Relaxed structures: P212121 BaSiO3(001) on P42/mnm GeO2(100)

1 cell of BaSiO3(001) on 2 of GeO2(100), with [100] along [010]; the film is strained by +3.1% and −3.7% in the plane and +0.4% along its normal. The learned potential PET-MAD placed the film on the substrate, for up to three pairs of terminations. DFT then relaxed up to 6 Å on each side of the interface, with the rest of the substrate held and the rest of the film rigid, and the same atoms of each slab alone.

The interface (6 Ba, 16 Ge, 50 O and 6 Si atoms), relaxed in r2SCAN+rVV10:
78
Lattice="0 4.3996 0 -5.7505 0 0 0 0 50.4" pbc="T T F"
O -2.876 1.603 7.107
O -0.001 1.603 7.107
Ge -4.314 2.125 8.079
Ge -1.438 2.125 8.079
O -2.875 3.203 8.85
O 0 3.203 8.85
O -4.313 0.923 9.464
O -1.438 0.923 9.464
Ge -2.875 0.002 10.278
Ge 0 0.002 10.278
O -4.312 3.545 11.122
O -1.437 3.545 11.122
O -2.875 1.345 11.629
O 0 1.345 11.629
Ge -4.313 2.2 12.48
Ge -1.438 2.2 12.48
O -2.875 3.055 13.336
O 0 3.055 13.336
O -4.313 0.856 13.825
O -1.438 0.856 13.825
Ge -2.875 0 14.68
Ge 0 0 14.68
O -4.313 3.544 15.536
O -1.438 3.544 15.536
O -2.875 1.344 16.024
O 0 1.344 16.024
Ge -4.313 2.2 16.88
Ge -1.438 2.2 16.88
O -2.875 3.055 17.736
O 0 3.055 17.736
O -4.313 0.856 18.224
O -1.438 0.856 18.224
Ge -2.875 0 19.08
Ge 0 0 19.08
O -4.304 3.527 19.913
O -1.446 3.526 19.903
O -2.878 1.322 20.462
O 0 1.309 20.475
Ge -4.284 2.222 21.297
Ge -1.467 2.217 21.279
O -0.011 3.132 21.99
O -2.857 3.152 22.126
O -4.321 1.028 22.766
O -1.438 1.023 22.768
Ge -5.748 4.333 23.293
Ge -2.857 0.032 23.705
O -4.381 3.556 24.227
O -1.304 3.661 24.381
O -3.062 1.016 25.351
Ba -5.389 2.999 26.38
Si -2.397 1.152 26.802
O -0.849 0.802 27.022
O -2.622 2.738 27.222
O -3.265 0.531 28.09
Si -3.085 3.386 28.682
O -4.565 3.017 29.169
Ba -0.237 0.916 29.669
O -1.952 3.208 29.806
O -4.704 0.834 31.935
Ba -2.973 2.941 32.259
O -1.552 0.78 32.84
Si -5.745 0.508 33.109
O -5.62 3.296 33.471
O -5.271 1.098 34.592
Si -5.147 2.712 34.956
O -3.599 3.034 35.227
Ba -2.172 0.764 35.817
O -0.443 2.997 36.135
O -3.299 0.881 38.159
Ba -5.041 3.175 38.495
O -0.722 0.935 39.165
Si -2.297 1.22 39.363
O -2.477 2.833 39.678
O -2.784 0.631 40.837
Si -2.86 3.404 41.216
O -4.414 3.112 41.5
Ba -0.14 0.969 41.974
O -1.695 3.1 42.255

The strained slab of P212121 BaSiO3(001) alone (6 Ba, 18 O and 6 Si atoms), relaxed in r2SCAN+rVV10:
30
Lattice="0 4.3996 0 -5.7505 0 0 0 0 30.24" pbc="T T F"
O -3.858 1.236 6.888
Ba -5.43 3.496 7.196
O -1.146 1.247 7.667
Si -2.703 1.538 7.94
O -2.785 3.165 8.319
O -3.095 0.968 9.474
Si -3.274 3.754 9.794
O -4.85 3.468 9.988
Ba -0.534 1.309 10.662
O -2.263 3.417 10.993
O -5.117 1.179 13.019
Ba -3.385 3.286 13.343
O -1.965 1.125 13.924
Si -0.408 0.853 14.193
O -0.282 3.64 14.555
O -5.684 1.442 15.676
Si -5.56 3.057 16.04
O -4.012 3.378 16.311
Ba -2.584 1.109 16.901
O -0.856 3.342 17.219
O -3.712 1.226 19.243
Ba -5.454 3.52 19.579
O -1.135 1.28 20.249
Si -2.709 1.565 20.447
O -2.89 3.178 20.762
O -3.196 0.976 21.921
Si -3.273 3.749 22.3
O -4.827 3.457 22.584
Ba -0.553 1.313 23.058
O -2.108 3.445 23.339
